Relaxed crystal structures

Cs2ScGaCl6 (Fm-3m), relaxed in r2SCAN+rVV10:
{"group": "Fm-3m", "cell": {"a": 10.655}, "sites": [["Cs", "8c", 0.25, 0.25, 0.25], ["Ga", "4a", 0, 0, 0], ["Sc", "4b", 0.5, 0.5, 0.5], ["Cl", "24e", 0.267, 0, 0]]}

Cs6HTe2F (Fm-3m), relaxed in r2SCAN+rVV10:
{"group": "Fm-3m", "cell": {"a": 11.601}, "sites": [["Te", "8c", 0.25, 0.25, 0.25], ["H", "4a", 0, 0, 0], ["F", "4b", 0.5, 0.5, 0.5], ["Cs", "24e", 0.2513, 0, 0]]}

Cs6Te2ClF (Fm-3m), relaxed in r2SCAN+rVV10:
{"group": "Fm-3m", "cell": {"a": 12.078}, "sites": [["Te", "8c", 0.25, 0.25, 0.25], ["Cl", "4a", 0, 0, 0], ["F", "4b", 0.5, 0.5, 0.5], ["Cs", "24e", 0.2638, 0, 0]]}

Cs2CaOsH6 (Fm-3m), relaxed in r2SCAN+rVV10:
{"group": "Fm-3m", "cell": {"a": 8.415}, "sites": [["Cs", "8c", 0.25, 0.25, 0.25], ["Os", "4a", 0, 0, 0], ["Ca", "4b", 0.5, 0.5, 0.5], ["H", "24e", 0.2108, 0, 0]]}

Cs2RbLuF6 (Fm-3m), relaxed in r2SCAN+rVV10:
{"group": "Fm-3m", "cell": {"a": 9.495}, "sites": [["Cs", "8c", 0.25, 0.25, 0.25], ["Rb", "4a", 0, 0, 0], ["Lu", "4b", 0.5, 0.5, 0.5], ["F", "24e", 0.2769, 0, 0]]}

Cs2KAlF6 (Fm-3m), relaxed in r2SCAN+rVV10:
{"group": "Fm-3m", "cell": {"a": 8.795}, "sites": [["Cs", "8c", 0.25, 0.25, 0.25], ["K", "4a", 0, 0, 0], ["Al", "4b", 0.5, 0.5, 0.5], ["F", "24e", 0.2929, 0, 0]]}
